Relaxed surfaces of Ni3Fe7 (P4/mmm)

Miller indices refer to the conventional cell with roughly a = 2.5 Å, c = 17.9 Å. A slab's termination, or an adsorbate's site, needn't be the most stable one. Unless it was free, the lattice is the bulk crystal's, which may come from another functional.

A (101) slab (35 Fe and 15 Ni atoms, net moment 110.8 μB), relaxed in r2SCAN with the first 18 atoms held:
50
Lattice="2.496 0 0 0 18.6057 0 0 0 26.008" pbc="T T F"
Fe 1.248 1.253 11.018
Fe 0 10.738 11.043
Ni 1.248 4.944 11.518
Fe 0 14.244 11.517
Fe 1.248 8.633 12.017
Ni 0 17.936 12.017
Fe 0 3.022 12.517
Ni 1.248 12.322 12.516
Fe 0 6.528 12.991
Fe 1.248 16.013 13.016
Fe 1.248 0.918 13.491
Fe 0 10.403 13.516
Ni 1.248 4.609 13.991
Fe 0 13.909 13.991
Fe 1.248 8.298 14.49
Ni 0 17.601 14.49
Fe 0 2.687 14.99
Ni 1.248 11.987 14.99
Ni 0 18.571 7.14
Fe 1.248 9.291 7.238
Ni 1.248 12.978 7.613
Fe 0 3.6 7.702
Fe 0 7.179 8.055
Fe 1.248 16.659 8.074
Fe 1.248 1.544 8.516
Fe 0 11.104 8.545
Fe 0 14.593 8.948
Ni 1.248 5.281 8.979
Ni 0 18.247 9.546
Fe 1.248 8.967 9.581
Ni 1.248 12.685 10.029
Fe 0 3.349 10.055
Fe 0 6.845 10.515
Fe 1.248 16.319 10.545
Fe 0 6.196 15.452
Fe 1.248 15.686 15.501
Fe 1.248 0.594 15.949
Fe 0 10.061 15.975
Fe 0 13.568 16.448
Ni 1.248 4.301 16.479
Fe 1.248 7.909 16.977
Ni 0 17.269 17.021
Fe 0 2.391 17.493
Ni 1.248 11.608 17.521
Fe 0 5.894 17.97
Fe 1.248 15.375 17.965
Fe 1.248 0.335 18.305
Fe 0 9.635 18.317
Fe 0 13.313 18.787
Ni 1.248 3.963 18.876

A (102) slab (35 Fe and 15 Ni atoms, net moment 110.6 μB), relaxed in r2SCAN with the first 18 atoms held:
50
Lattice="2.496 0 0 0 19.1013 0 0 0 25.9548" pbc="T T F"
Fe 0 14.201 10.915
Fe 1.248 0.731 11.147
Fe 0 6.359 11.378
Ni 1.248 12.166 11.657
Ni 0 17.797 11.889
Ni 1.248 4.326 12.12
Fe 0 10.133 12.4
Fe 1.248 15.761 12.63
Fe 0 2.291 12.862
Fe 1.248 7.92 13.093
Fe 0 13.548 13.324
Fe 1.248 0.079 13.556
Fe 0 5.706 13.787
Ni 1.248 11.513 14.066
Ni 0 17.144 14.298
Ni 1.248 3.674 14.53
Fe 0 9.481 14.809
Fe 1.248 15.108 15.04
Ni 0 19.056 7.14
Ni 1.248 5.606 7.354
Fe 0 11.348 7.72
Fe 1.248 17.043 7.863
Fe 0 3.582 8.046
Fe 1.248 9.176 8.315
Fe 0 14.878 8.453
Fe 1.248 1.409 8.66
Fe 0 6.998 8.918
Ni 1.248 12.875 9.193
Ni 0 18.476 9.483
Ni 1.248 4.971 9.703
Fe 0 10.789 10.008
Fe 1.248 16.404 10.231
Fe 0 2.922 10.45
Fe 1.248 8.553 10.682
Fe 0 1.641 15.28
Fe 1.248 7.298 15.505
Fe 0 12.917 15.723
Fe 1.248 18.518 15.949
Fe 0 5.076 16.173
Ni 1.248 10.861 16.469
Ni 0 16.431 16.761
Ni 1.248 3.013 16.983
Fe 0 8.849 17.278
Fe 1.248 14.436 17.508
Fe 0 1.011 17.684
Fe 1.248 6.682 17.876
Fe 0 12.268 18.098
Fe 1.248 17.952 18.233
Fe 0 4.518 18.467
Ni 1.248 10.26 18.83

A (109) slab (49 Fe and 21 Ni atoms, net moment 155 μB), relaxed in r2SCAN:
70
Lattice="2.496 0 0 0 29.0618 0 0 0 25.0807" pbc="T T F"
Fe 0 4.994 7.359
Fe 1.248 19.481 7.389
Ni 1.248 13.253 7.616
Fe 0 27.676 7.595
Fe 1.248 7.109 7.811
Ni 0 21.493 7.978
Ni 1.248 0.649 8.126
Fe 0 15.299 8.063
Fe 0 9.191 8.414
Fe 1.248 23.551 8.351
Fe 0 2.719 8.615
Fe 1.248 17.349 8.765
Ni 1.248 11.183 9.022
Fe 0 25.589 9.044
Ni 0 19.417 9.445
Fe 1.248 4.845 9.461
Ni 1.248 27.677 9.641
Fe 0 13.259 9.669
Fe 0 7.052 10.026
Fe 1.248 21.52 10.062
Fe 0 0.733 10.222
Fe 1.248 15.463 10.376
Ni 1.248 9.14 10.526
Fe 0 23.712 10.692
Fe 1.248 2.902 10.976
Ni 0 17.516 10.977
Fe 0 11.249 11.167
Ni 1.248 25.791 11.236
Fe 1.248 19.598 11.624
Fe 0 5.121 11.717
Fe 0 27.898 11.802
Fe 1.248 13.459 11.951
Ni 1.248 7.231 12.189
Fe 0 21.787 12.369
Fe 1.248 1.025 12.54
Ni 0 15.556 12.54
Fe 0 9.325 12.712
Ni 1.248 23.881 12.892
Fe 1.248 17.653 13.129
Fe 0 3.214 13.278
Fe 0 25.991 13.364
Fe 1.248 11.514 13.456
Ni 1.248 5.321 13.845
Fe 0 19.863 13.914
Ni 0 13.596 14.104
Fe 1.248 28.21 14.104
Fe 0 7.4 14.389
Ni 1.248 21.972 14.555
Fe 1.248 15.649 14.704
Fe 0 1.317 14.859
Fe 1.248 9.592 15.019
Fe 0 24.059 15.055
Ni 1.248 3.435 15.439
Fe 0 17.853 15.411
Ni 0 11.695 15.636
Fe 1.248 26.267 15.62
Fe 0 5.523 16.037
Ni 1.248 19.929 16.059
Fe 1.248 13.763 16.315
Fe 0 28.393 16.466
Fe 1.248 7.561 16.73
Fe 0 21.921 16.667
Ni 1.248 1.401 16.955
Fe 0 15.813 17.018
Ni 0 9.619 17.103
Fe 1.248 24.003 17.27
Fe 0 3.436 17.486
Ni 1.248 17.859 17.465
Fe 1.248 11.631 17.692
Fe 0 26.118 17.721
